Relaxed structures: Pnma LaInO3(001) on Pbam PbZrO3(100)

2 cells of LaInO3(001) on 1 of PbZrO3(100), with [010] along [001]; the film is strained by −0.4% and −0.7% in the plane and +0.5% along its normal. The learned potential PET-MAD placed the film on the substrate, for up to three pairs of terminations. DFT then relaxed up to 6 Å on each side of the interface, with the rest of the substrate held and the rest of the film rigid, and the same atoms of each slab alone.

The interface (28 In, 28 La, 168 O, 28 Pb and 28 Zr atoms), relaxed in r2SCAN+rVV10:
280
Lattice="8.193 0 0 0 11.8044 0 0 0 56" pbc="T T F"
O 0.012 1.425 7.056
O 4.096 1.377 7.119
Zr 2.069 1.296 7.671
Zr 6.126 1.264 7.659
Pb 8.155 4.048 7.814
Pb 4.178 4.566 7.874
Pb 8.129 7.485 8.52
O 6.296 2.93 8.637
O 1.898 2.95 8.683
O 5.843 5.673 8.836
O 2.515 5.718 8.857
O 2.061 11.709 8.947
O 6.102 11.785 9.034
O 6.601 8.797 9.14
O 1.728 8.575 9.365
O 0.02 4.567 10.034
Pb 3.655 7.378 10.007
O 4.118 3.993 10.254
Zr 6.157 10.19 10.42
Zr 1.995 10.26 10.44
Zr 2.071 4.438 10.479
Zr 6.132 4.52 10.507
O 4.073 9.98 10.594
Pb 4.146 1.39 10.796
Pb 8.167 1.464 10.755
O 8.188 10.736 10.866
O 6.383 2.796 11.7
O 1.809 2.853 11.752
O 2.296 5.982 11.793
O 2.432 0.032 11.909
O 5.747 0.02 11.926
O 5.976 5.851 11.966
O 1.865 9.049 12.202
O 6.354 9.026 12.168
O 0 1.11 13.093
Pb 0 10.284 13.148
Pb 4.096 10.354 13.106
O 4.096 1.858 13.236
Zr 2.051 7.371 13.337
Zr 6.142 7.371 13.337
Zr 2.051 1.469 13.437
Zr 6.142 1.469 13.437
O 4.096 7.76 13.539
Pb 0 4.382 13.626
Pb 4.096 4.452 13.669
O 0 7.013 13.681
O 1.786 3.086 14.676
O 6.407 3.086 14.676
O 2.232 0 14.857
O 5.961 0 14.857
O 2.439 5.902 14.857
O 5.754 5.902 14.857
O 1.786 8.718 15.039
O 6.407 8.718 15.039
O 0 4.792 16.033
Pb 4.096 7.352 16.046
Pb 0 7.422 16.089
O 4.096 4.045 16.176
Zr 2.051 10.335 16.277
Zr 6.142 10.335 16.277
Zr 2.051 4.433 16.377
Zr 6.142 4.433 16.377
O 4.096 9.947 16.479
Pb 0 1.52 16.566
Pb 4.096 1.45 16.609
O 0 10.694 16.622
O 1.786 2.816 17.616
O 6.407 2.816 17.616
O 2.439 0 17.797
O 5.754 0 17.797
O 2.232 5.902 17.797
O 5.961 5.902 17.797
O 1.786 8.989 17.979
O 6.407 8.989 17.979
O 0 1.11 18.973
Pb 0 10.284 19.029
Pb 4.096 10.354 18.986
O 4.096 1.858 19.116
Zr 2.051 7.371 19.218
Zr 6.142 7.371 19.218
Zr 2.051 1.469 19.318
Zr 6.142 1.469 19.318
O 4.096 7.76 19.419
Pb 0 4.382 19.506
Pb 4.096 4.452 19.549
O 0 7.013 19.562
O 1.786 3.086 20.556
O 6.407 3.086 20.556
O 2.232 0 20.738
O 5.961 0 20.738
O 2.439 5.902 20.738
O 5.754 5.902 20.738
O 1.786 8.718 20.919
O 6.407 8.718 20.919
O 0 4.792 21.914
Pb 4.096 7.352 21.926
Pb 0 7.422 21.969
O 4.096 4.045 22.056
Zr 2.051 10.335 22.158
Zr 6.142 10.335 22.158
Zr 2.051 4.433 22.258
Zr 6.142 4.433 22.258
O 4.096 9.947 22.36
Pb 4.034 1.408 22.527
Pb 8.164 1.513 22.504
O 0.001 10.627 22.516
O 1.798 2.797 23.464
O 5.975 6.018 23.546
O 2.409 0.011 23.648
O 5.768 0.052 23.62
O 6.517 2.966 23.678
O 2.306 5.835 23.771
O 1.875 9.008 23.882
O 6.314 9.091 23.94
O 8.176 1.04 24.806
Pb 4.144 10.344 24.783
Pb 8.177 10.284 24.864
O 4.068 1.78 25.016
Zr 6.108 7.316 25.054
Zr 2.081 7.377 25.111
Zr 1.987 1.473 25.229
Zr 6.112 1.514 25.279
O 0.007 7.237 25.368
O 4.116 7.831 25.36
Pb 3.59 4.365 25.509
Pb 7.891 4.238 25.587
O 1.753 3.16 26.266
O 6.017 11.669 26.546
O 6.602 2.835 26.64
O 5.854 5.968 26.572
O 2.506 6.029 26.664
O 2.109 11.799 26.665
O 1.773 8.695 26.925
O 6.371 8.657 26.981
Pb 4.233 7.029 27.706
Pb 8.164 7.372 27.664
Zr 2.04 10.388 27.942
Zr 6.1 10.379 27.942
O 4.068 9.869 28.36
O 8.166 10.069 28.605
O 2.191 11.136 29.926
O 5.928 11.148 29.914
O 2.161 5.09 29.978
O 5.904 5.104 29.97
O 8.149 1.356 30.26
La 8.129 4.154 30.302
O 8.134 6.655 30.632
La 4.037 4.072 30.769
La 4.058 9.863 30.818
In 1.965 1.21 30.883
In 6.133 1.213 30.876
La 8.151 10.454 30.912
In 1.969 6.943 30.953
In 6.109 6.948 30.957
O 4.047 1.613 31.157
O 4.037 7.429 31.224
O 1.616 8.926 31.847
O 6.462 8.935 31.835
O 1.517 3.045 31.923
O 6.569 3.05 31.914
O 1.557 0.135 32.662
O 6.525 0.14 32.662
O 1.786 6.18 32.897
O 6.294 6.183 32.899
O 4.043 4.41 33.064
O 4.043 10.454 33.094
La 8.14 1.621 33.631
La 8.139 7.44 33.614
In 1.977 4.226 33.683
In 6.106 4.226 33.679
In 1.998 10.104 33.709
In 6.089 10.105 33.706
La 4.042 0.987 33.804
La 4.039 6.837 33.854
O 8.137 3.984 34.349
O 8.138 9.826 34.288
O 2.471 2.44 34.831
O 5.615 2.437 34.827
O 2.508 8.402 34.892
O 5.578 8.4 34.888
O 2.486 5.395 35.46
O 5.6 5.385 35.465
O 2.486 11.297 35.46
O 5.6 11.287 35.465
O 8.134 1.011 35.933
O 8.134 6.913 35.933
La 4.049 3.899 36.505
La 4.049 9.801 36.505
In 1.994 1.269 36.59
In 6.09 1.267 36.59
In 1.994 7.171 36.59
In 6.09 7.169 36.59
La 8.132 4.539 36.679
La 8.132 10.441 36.679
O 4.047 1.524 37.248
O 4.047 7.427 37.248
O 1.501 3.042 37.724
O 6.576 3.053 37.717
O 1.501 8.944 37.724
O 6.576 8.955 37.717
O 1.504 0.092 38.335
O 6.579 0.1 38.338
O 1.504 5.995 38.335
O 6.579 6.002 38.338
O 4.046 4.473 38.808
O 4.046 10.376 38.808
La 8.133 1.589 39.379
La 8.133 7.491 39.379
In 1.993 4.221 39.468
In 6.09 4.219 39.467
In 1.993 10.123 39.468
In 6.09 10.121 39.467
La 4.049 0.948 39.55
La 4.049 6.85 39.55
O 8.133 3.965 40.124
O 8.133 9.867 40.124
O 2.483 2.443 40.596
O 5.604 2.433 40.59
O 2.483 8.345 40.596
O 5.604 8.335 40.59
O 2.486 5.395 41.212
O 5.6 5.385 41.216
O 2.486 11.297 41.212
O 5.6 11.287 41.216
O 8.134 1.011 41.684
O 8.134 6.913 41.684
In 1.994 1.269 42.341
In 6.09 1.267 42.341
La 4.049 3.899 42.256
In 1.994 7.171 42.341
In 6.09 7.169 42.341
La 4.049 9.801 42.256
La 8.132 4.539 42.43
La 8.132 10.441 42.43
O 4.047 1.524 42.999
O 4.047 7.427 42.999
O 1.501 3.042 43.474
O 6.576 3.053 43.468
O 1.501 8.944 43.474
O 6.576 8.955 43.468
O 1.47 0.077 44.069
O 6.615 0.077 44.068
O 1.47 5.979 44.069
O 6.615 5.98 44.068
O 4.04 4.495 44.566
O 4.04 10.397 44.566
La 8.14 1.591 45.116
La 8.14 7.493 45.116
In 2.003 4.238 45.223
In 6.078 4.24 45.225
In 2.003 10.141 45.223
In 6.078 10.142 45.225
La 4.04 0.945 45.335
La 4.04 6.847 45.335
O 8.137 3.939 45.872
O 8.137 9.841 45.872
O 2.354 2.371 46.183
O 5.726 2.371 46.177
O 2.354 8.273 46.183
O 5.726 8.273 46.177
O 2.447 5.417 47.002
O 5.627 5.421 46.997
O 2.447 11.319 47.002
O 5.627 11.323 46.997
O 8.136 0.913 47.775
O 8.136 6.816 47.775
In 2.013 1.378 48.041
In 6.07 1.38 48.037
In 2.013 7.28 48.041
In 6.07 7.282 48.037
La 8.144 4.327 48.148
La 8.144 10.229 48.148
La 4.042 3.918 48.198
La 4.042 9.82 48.198
O 4.041 1.469 48.537
O 4.041 7.372 48.537
O 6.267 3.273 48.943
O 6.267 9.175 48.943
O 1.819 3.268 48.95
O 1.819 9.171 48.95

The strained slab of Pnma LaInO3(001) alone (28 In, 28 La and 84 O atoms), relaxed in r2SCAN+rVV10:
140
Lattice="8.193 0 0 0 11.8044 0 0 0 32" pbc="T T F"
O 2.162 5.044 6.54
O 5.912 5.045 6.54
O 2.114 11.066 6.523
O 5.961 11.065 6.527
O 8.132 1.555 6.708
La 8.134 4.186 7.047
O 8.134 6.758 6.987
La 4.037 4.032 7.349
La 4.036 10.01 7.269
In 1.923 1.154 7.391
In 6.148 1.153 7.391
In 1.963 6.957 7.432
In 6.111 6.957 7.433
La 8.135 10.396 7.475
O 4.037 7.537 7.568
O 4.035 1.559 7.686
O 1.548 2.975 8.526
O 6.524 2.977 8.523
O 1.527 8.873 8.456
O 6.55 8.873 8.456
O 1.466 0.087 9.184
O 6.59 0.096 9.194
O 1.768 6.139 9.364
O 6.306 6.142 9.367
O 4.037 4.419 9.628
O 4.035 10.453 9.557
La 8.134 7.442 10.137
La 8.132 1.607 10.182
In 1.978 4.217 10.242
In 6.097 4.218 10.238
In 1.991 10.095 10.246
In 6.082 10.092 10.242
La 4.04 0.999 10.322
La 4.035 6.843 10.361
O 8.133 3.994 10.885
O 8.133 9.807 10.868
O 2.482 2.43 11.379
O 5.596 2.428 11.377
O 2.522 8.383 11.416
O 5.553 8.381 11.414
O 2.482 5.39 11.998
O 5.596 5.38 12.002
O 2.482 11.292 11.998
O 5.596 11.282 12.002
O 8.13 1.006 12.47
O 8.13 6.908 12.47
La 4.045 3.894 13.043
La 4.045 9.796 13.043
In 1.99 1.264 13.128
In 6.086 1.262 13.127
In 1.99 7.166 13.128
In 6.086 7.164 13.127
La 8.127 4.534 13.216
La 8.127 10.436 13.216
O 4.043 1.519 13.785
O 4.043 7.421 13.785
O 1.497 3.037 14.261
O 6.572 3.048 14.254
O 1.497 8.939 14.261
O 6.572 8.95 14.254
O 1.5 0.087 14.873
O 6.575 0.095 14.876
O 1.5 5.989 14.873
O 6.575 5.997 14.876
O 4.042 4.468 15.346
O 4.042 10.37 15.346
La 8.129 1.584 15.916
La 8.129 7.486 15.916
In 1.989 4.216 16.005
In 6.085 4.214 16.005
In 1.989 10.118 16.005
In 6.085 10.116 16.005
La 4.045 0.943 16.088
La 4.045 6.845 16.088
O 8.129 3.959 16.662
O 8.129 9.862 16.662
O 2.479 2.438 17.133
O 5.6 2.428 17.128
O 2.479 8.34 17.133
O 5.6 8.33 17.128
O 2.482 5.39 17.749
O 2.482 11.292 17.749
O 5.596 5.38 17.753
O 5.596 11.282 17.753
O 8.13 1.006 18.221
O 8.13 6.908 18.221
La 4.045 3.894 18.794
La 4.045 9.796 18.794
In 1.99 1.264 18.879
In 6.086 1.262 18.878
In 1.99 7.166 18.879
In 6.086 7.164 18.878
La 8.127 4.534 18.967
La 8.127 10.436 18.967
O 4.043 1.519 19.536
O 4.043 7.421 19.536
O 1.497 3.037 20.012
O 6.572 3.048 20.005
O 1.497 8.939 20.012
O 6.572 8.95 20.005
O 1.466 0.072 20.607
O 6.611 0.072 20.605
O 1.466 5.974 20.607
O 6.611 5.974 20.605
O 4.036 4.49 21.104
O 4.036 10.392 21.104
La 8.136 1.586 21.654
La 8.136 7.488 21.654
In 1.999 4.233 21.761
In 6.074 4.235 21.763
In 1.999 10.136 21.761
In 6.074 10.137 21.763
La 4.035 0.94 21.873
La 4.035 6.842 21.873
O 8.133 3.934 22.409
O 8.133 9.836 22.409
O 2.35 2.366 22.721
O 5.721 2.366 22.714
O 2.35 8.268 22.721
O 5.721 8.268 22.714
O 2.442 5.412 23.539
O 5.622 5.416 23.534
O 2.442 11.314 23.539
O 5.622 11.318 23.534
O 8.132 0.908 24.312
O 8.132 6.811 24.312
In 2.008 1.373 24.579
In 6.065 1.375 24.574
In 2.008 7.275 24.579
In 6.065 7.277 24.574
La 4.037 3.913 24.736
La 8.139 4.322 24.686
La 4.037 9.815 24.736
La 8.139 10.224 24.686
O 4.037 1.464 25.075
O 4.037 7.366 25.075
O 1.814 3.263 25.488
O 6.263 3.268 25.481
O 1.814 9.165 25.488
O 6.263 9.17 25.481

The interface (28 In, 28 La, 168 O, 28 Pb and 28 Zr atoms), relaxed in r2SCAN+rVV10:
280
Lattice="8.193 0 0 0 11.8044 0 0 0 56" pbc="T T F"
O 0.007 1.377 7.039
O 4.104 1.502 7.094
Zr 2.041 1.475 7.632
Zr 6.163 1.473 7.631
Pb 8.182 10.057 7.716
Pb 4.089 4.586 7.906
O 2.058 3.02 8.743
O 6.141 3.011 8.751
O 6.246 11.742 8.828
O 1.964 11.758 8.843
O 2.587 5.87 9.035
O 5.597 5.867 9.035
O 1.409 8.964 9.018
O 6.775 8.955 9.018
Pb 8.192 7.52 10.117
Pb 4.096 7.162 10.182
O 4.095 3.99 10.381
Zr 1.996 4.463 10.419
Zr 6.194 4.461 10.418
O 8.192 4.584 10.376
Zr 2.071 10.354 10.391
Zr 6.12 10.352 10.393
O 4.096 9.983 10.512
Pb 8.191 1.55 10.66
Pb 4.093 1.709 10.729
O 0 10.818 10.803
O 1.896 2.721 11.649
O 6.296 2.724 11.653
O 2.292 5.879 11.904
O 5.897 5.881 11.902
O 1.703 8.872 11.92
O 6.491 8.872 11.919
O 2.407 11.7 11.965
O 5.786 11.702 11.961
O 0 1.11 13.04
Pb 0 10.284 13.095
Pb 4.096 10.354 13.053
O 4.096 1.858 13.182
Zr 2.051 7.371 13.284
Zr 6.142 7.371 13.284
Zr 2.051 1.469 13.384
Zr 6.142 1.469 13.384
O 4.096 7.76 13.486
Pb 0 4.382 13.573
Pb 4.096 4.452 13.616
O 0 7.013 13.628
O 1.786 3.086 14.622
O 6.407 3.086 14.622
O 2.232 0 14.804
O 5.961 0 14.804
O 2.439 5.902 14.804
O 5.754 5.902 14.804
O 1.786 8.718 14.986
O 6.407 8.718 14.986
O 0 4.792 15.98
Pb 0 7.422 16.036
Pb 4.096 7.352 15.993
O 4.096 4.045 16.123
Zr 2.051 10.335 16.224
Zr 6.142 10.335 16.224
Zr 2.051 4.433 16.324
Zr 6.142 4.433 16.324
O 4.096 9.947 16.426
Pb 0 1.52 16.513
Pb 4.096 1.45 16.556
O 0 10.694 16.569
O 1.786 2.816 17.563
O 6.407 2.816 17.563
O 2.439 0 17.744
O 5.754 0 17.744
O 2.232 5.902 17.744
O 5.961 5.902 17.744
O 1.786 8.989 17.926
O 6.407 8.989 17.926
O 0 1.11 18.92
Pb 4.096 10.354 18.933
Pb 0 10.284 18.976
O 4.096 1.858 19.063
Zr 2.051 7.371 19.165
Zr 6.142 7.371 19.165
Zr 2.051 1.469 19.264
Zr 6.142 1.469 19.264
O 4.096 7.76 19.366
Pb 0 4.382 19.453
Pb 4.096 4.452 19.496
O 0 7.013 19.509
O 1.786 3.086 20.503
O 6.407 3.086 20.503
O 2.232 0 20.685
O 5.961 0 20.685
O 2.439 5.902 20.685
O 5.754 5.902 20.685
O 1.786 8.718 20.866
O 6.407 8.718 20.866
O 0 4.792 21.861
Pb 0 7.422 21.916
Pb 4.096 7.352 21.873
O 4.096 4.045 22.003
Zr 2.051 10.335 22.105
Zr 6.142 10.335 22.105
Zr 2.051 4.433 22.205
Zr 6.142 4.433 22.205
O 4.096 9.947 22.306
Pb 4.086 1.358 22.4
Pb 0.005 1.472 22.477
O 0.001 10.6 22.472
O 2.374 0.115 23.519
O 5.8 0.107 23.523
O 6.537 2.944 23.582
O 1.647 2.957 23.598
O 2.31 5.945 23.576
O 5.888 5.935 23.592
O 1.933 9.096 23.877
O 6.276 9.087 23.86
O 8.184 0.958 24.748
Pb 4.086 10.105 24.752
Pb 0.01 10.255 24.842
O 4.086 1.843 24.962
Zr 6.093 1.433 25.141
O 0.009 7.264 25.142
Zr 2.005 7.325 25.066
Zr 6.208 7.343 25.063
O 4.104 7.81 25.137
Zr 2.077 1.429 25.163
Pb 0.009 4.244 25.217
Pb 4.136 4.639 25.276
O 6.722 2.925 26.407
O 1.37 2.852 26.462
O 2.602 5.918 26.453
O 5.625 5.941 26.465
O 2.077 0.016 26.624
O 6.195 0.113 26.707
O 2.079 8.752 26.785
O 6.137 8.791 26.763
Pb 4.103 7.275 27.519
Pb 8.081 1.94 27.819
Zr 2.054 10.297 27.898
Zr 6.187 10.314 27.902
O 0.033 10.816 28.412
O 4.124 10.528 28.503
O 6.421 3.66 29.934
O 1.913 9.514 29.92
O 6.346 9.516 29.907
O 1.866 3.678 29.965
La 4.137 4.498 30.431
O 4.136 7.655 30.425
O 4.138 2.131 30.62
La 0.04 4.765 30.796
La 4.131 10.214 30.841
La 0.034 10.731 30.817
In 2.103 7.649 30.929
In 6.167 7.649 30.924
In 2.102 1.842 30.957
In 6.173 1.838 30.956
O 0.038 7.24 31.182
O 0.042 1.363 31.258
O 2.553 5.766 31.895
O 5.729 5.757 31.886
O 2.484 11.708 31.868
O 5.793 11.703 31.864
O 2.464 8.684 32.73
O 5.813 8.683 32.725
O 2.322 2.682 32.878
O 5.954 2.685 32.871
O 0.042 4.415 33.082
O 0.041 10.228 33.131
La 4.138 1.396 33.628
La 4.138 7.24 33.637
In 2.102 4.625 33.699
In 6.174 4.624 33.702
In 6.185 10.55 33.723
In 2.089 10.553 33.72
La 0.04 7.893 33.847
La 0.041 2.001 33.855
O 4.137 10.817 34.315
O 4.138 4.88 34.35
O 1.612 6.403 34.849
O 6.663 6.401 34.849
O 1.583 0.461 34.898
O 6.693 0.459 34.898
O 1.599 3.464 35.48
O 6.678 3.454 35.476
O 1.599 9.366 35.48
O 6.678 9.356 35.476
O 4.133 1.936 35.948
O 4.133 7.838 35.948
La 0.048 4.95 36.52
La 0.048 10.852 36.52
In 2.09 1.68 36.605
In 6.186 1.678 36.605
In 2.09 7.582 36.605
In 6.186 7.58 36.605
La 4.131 4.31 36.694
La 4.131 10.212 36.694
O 0.046 1.422 37.263
O 0.046 7.325 37.263
O 2.575 5.796 37.732
O 5.693 5.807 37.739
O 2.575 11.698 37.732
O 5.693 11.709 37.739
O 2.578 2.846 38.353
O 5.697 2.854 38.35
O 2.578 8.749 38.353
O 5.697 8.757 38.35
O 0.045 4.375 38.823
O 0.045 10.278 38.823
La 4.133 1.358 39.394
La 4.133 7.26 39.394
In 2.089 4.63 39.482
In 6.185 4.628 39.483
In 2.089 10.532 39.482
In 6.185 10.53 39.483
La 0.048 1.999 39.566
La 0.048 7.901 39.566
O 4.132 4.884 40.139
O 4.132 10.787 40.139
O 1.603 0.514 40.606
O 6.675 0.503 40.611
O 1.603 6.416 40.606
O 6.675 6.406 40.611
O 1.599 3.464 41.231
O 6.678 3.454 41.227
O 1.599 9.366 41.231
O 6.678 9.356 41.227
O 4.133 1.936 41.699
O 4.133 7.838 41.699
La 0.048 4.95 42.271
La 0.048 10.852 42.271
In 2.09 1.68 42.356
In 6.186 1.678 42.356
La 4.131 4.31 42.445
In 2.09 7.582 42.356
In 6.186 7.58 42.356
La 4.131 10.212 42.445
O 0.046 1.422 43.014
O 0.046 7.325 43.014
O 2.575 5.796 43.483
O 5.693 5.807 43.49
O 2.575 11.698 43.483
O 5.693 11.709 43.49
O 2.614 2.869 44.083
O 5.662 2.869 44.084
O 2.614 8.771 44.083
O 5.662 8.772 44.084
O 0.04 4.354 44.581
O 0.04 10.256 44.581
La 4.139 1.356 45.131
La 4.139 7.258 45.131
In 2.077 4.609 45.241
In 6.195 4.611 45.238
In 2.077 10.511 45.241
In 6.195 10.513 45.238
La 0.039 2.002 45.35
La 0.039 7.904 45.35
O 4.136 4.91 45.887
O 4.136 10.812 45.887
O 1.725 0.576 46.192
O 6.546 0.576 46.198
O 1.725 6.478 46.192
O 6.546 6.478 46.198
O 1.626 3.428 47.012
O 6.639 3.432 47.017
O 1.626 9.33 47.012
O 6.639 9.334 47.017
O 4.135 2.033 47.79
O 4.135 7.936 47.79
In 2.069 1.567 48.052
In 6.205 1.568 48.056
In 2.069 7.469 48.052
In 6.205 7.471 48.056
La 4.143 4.522 48.164
La 0.041 4.931 48.213
La 4.143 10.424 48.164
La 0.041 10.833 48.213
O 0.04 1.477 48.552
O 0.04 7.38 48.552
O 2.266 5.576 48.958
O 6.011 5.58 48.966
O 2.266 11.479 48.958
O 6.011 11.483 48.966
